Relaxed surfaces of ScWC2 (Pnma)

Miller indices refer to the conventional cell with roughly a = 5.5 Å, b = 3.2 Å, c = 10.5 Å. A slab's termination, or an adsorbate's site, needn't be the most stable one. Unless it was free, the lattice is the bulk crystal's, which may come from another functional.

A (102) slab (16 C, 8 Sc and 8 W atoms), relaxed in RPBE:
32
Lattice="3.2388 0 0 0 15.3971 0 0 0 21.4804" pbc="T T F"
C 0.81 2.383 7.475
Sc 2.429 0.76 7.569
Sc 2.429 4.197 7.766
C 0.81 14.184 7.828
C 2.429 6.771 7.931
C 2.429 10.905 8.139
W 2.429 13 8.274
W 2.429 8.954 8.463
W 0.81 6.537 9.128
C 0.81 4.512 9.337
W 0.81 2.409 9.537
C 0.81 8.754 9.705
C 2.429 1.097 9.766
Sc 0.81 11.048 10.039
C 2.429 12.98 10.189
Sc 0.81 14.761 10.313
Sc 2.429 4.686 11.168
C 0.81 6.467 11.291
Sc 2.429 8.399 11.442
C 0.81 2.954 11.714
C 2.429 10.694 11.776
W 2.429 1.642 11.944
C 2.429 14.936 12.143
W 2.429 12.911 12.353
W 0.81 10.494 13.017
W 0.81 6.448 13.206
C 0.81 8.543 13.342
C 0.81 12.676 13.549
C 2.429 5.263 13.653
Sc 0.81 15.251 13.715
Sc 0.81 3.29 13.911
C 2.429 1.667 14.006

A (102) slab with H added as an adsorbate (32 C, 1 H, 16 Sc and 16 W atoms), relaxed in RPBE with the first 32 atoms held:
65
Lattice="6.4775 0 0 0 15.3971 0 0 0 21.4804" pbc="T T F"
C 0.81 2.383 6.225
C 4.048 2.383 6.225
Sc 2.429 0.76 6.319
Sc 5.668 0.76 6.319
Sc 2.429 4.197 6.516
Sc 5.668 4.197 6.516
C 0.81 14.184 6.578
C 4.048 14.184 6.578
C 2.429 6.771 6.681
C 5.668 6.771 6.681
C 2.429 10.905 6.889
C 5.668 10.905 6.889
W 2.429 13 7.024
W 5.668 13 7.024
W 2.429 8.954 7.213
W 5.668 8.954 7.213
W 0.81 6.537 7.878
W 4.048 6.537 7.878
C 0.81 4.512 8.087
C 4.048 4.512 8.087
W 0.81 2.409 8.287
W 4.048 2.409 8.287
C 2.429 1.097 8.516
C 5.668 1.097 8.516
C 0.81 8.754 8.455
C 4.048 8.754 8.455
Sc 0.81 11.048 8.789
Sc 4.048 11.048 8.789
C 2.429 12.98 8.939
C 5.668 12.98 8.939
Sc 0.81 14.761 9.063
Sc 4.048 14.761 9.063
Sc 2.429 4.691 9.922
Sc 5.668 4.688 9.921
C 0.808 6.469 10.04
C 4.05 6.469 10.04
Sc 2.429 8.398 10.188
Sc 5.668 8.404 10.19
C 0.811 2.953 10.463
C 4.047 2.953 10.463
C 2.429 10.69 10.518
C 5.668 10.69 10.525
W 2.429 1.626 10.662
W 5.668 1.649 10.696
C 2.429 14.934 10.907
C 5.668 14.925 10.872
W 2.429 12.905 11.097
W 5.668 12.893 11.092
W 0.814 10.502 11.764
W 4.044 10.502 11.764
W 0.81 6.461 11.955
W 4.048 6.461 11.955
C 0.813 8.548 12.091
C 4.045 8.548 12.091
C 0.806 12.68 12.297
C 4.052 12.68 12.297
C 2.429 5.275 12.392
C 5.668 5.275 12.407
Sc 0.779 15.205 12.407
Sc 4.079 15.205 12.407
Sc 0.795 3.326 12.641
Sc 4.063 3.326 12.641
C 5.668 1.687 12.747
C 2.429 1.726 12.829
H 2.429 1.049 13.733

A (102) slab with H added as an adsorbate (32 C, 1 H, 16 Sc and 16 W atoms), relaxed in RPBE with the first 32 atoms held:
65
Lattice="6.4775 0 0 0 15.3971 0 0 0 21.4804" pbc="T T F"
C 0.81 2.383 6.225
C 4.048 2.383 6.225
Sc 2.429 0.76 6.319
Sc 5.668 0.76 6.319
Sc 2.429 4.197 6.516
Sc 5.668 4.197 6.516
C 0.81 14.184 6.578
C 4.048 14.184 6.578
C 2.429 6.771 6.681
C 5.668 6.771 6.681
C 2.429 10.905 6.889
C 5.668 10.905 6.889
W 2.429 13 7.024
W 5.668 13 7.024
W 2.429 8.954 7.213
W 5.668 8.954 7.213
W 0.81 6.537 7.878
W 4.048 6.537 7.878
C 0.81 4.512 8.087
C 4.048 4.512 8.087
W 0.81 2.409 8.287
W 4.048 2.409 8.287
C 2.429 1.097 8.516
C 5.668 1.097 8.516
C 0.81 8.754 8.455
C 4.048 8.754 8.455
Sc 0.81 11.048 8.789
Sc 4.048 11.048 8.789
C 2.429 12.98 8.939
C 5.668 12.98 8.939
Sc 0.81 14.761 9.063
Sc 4.048 14.761 9.063
Sc 2.429 4.687 9.916
Sc 5.668 4.69 9.919
C 0.811 6.468 10.041
C 4.047 6.468 10.041
Sc 2.429 8.399 10.189
Sc 5.668 8.397 10.189
C 0.813 2.956 10.451
C 4.045 2.956 10.451
C 2.429 10.688 10.527
C 5.668 10.69 10.52
W 2.429 1.638 10.691
W 5.668 1.639 10.654
C 2.429 14.927 10.886
C 5.668 14.944 10.894
W 2.429 12.902 11.101
W 5.668 12.91 11.099
W 0.806 10.497 11.765
W 4.052 10.497 11.765
W 0.81 6.453 11.955
W 4.049 6.453 11.955
C 0.807 8.542 12.093
C 4.051 8.542 12.093
C 0.811 12.672 12.298
C 4.047 12.672 12.298
C 2.429 5.251 12.394
C 5.668 5.257 12.393
Sc 0.808 15.235 12.443
Sc 4.051 15.235 12.443
Sc 0.832 3.32 12.614
Sc 4.027 3.32 12.614
C 2.429 1.703 12.741
C 5.668 1.572 12.851
H 5.668 2.137 13.832
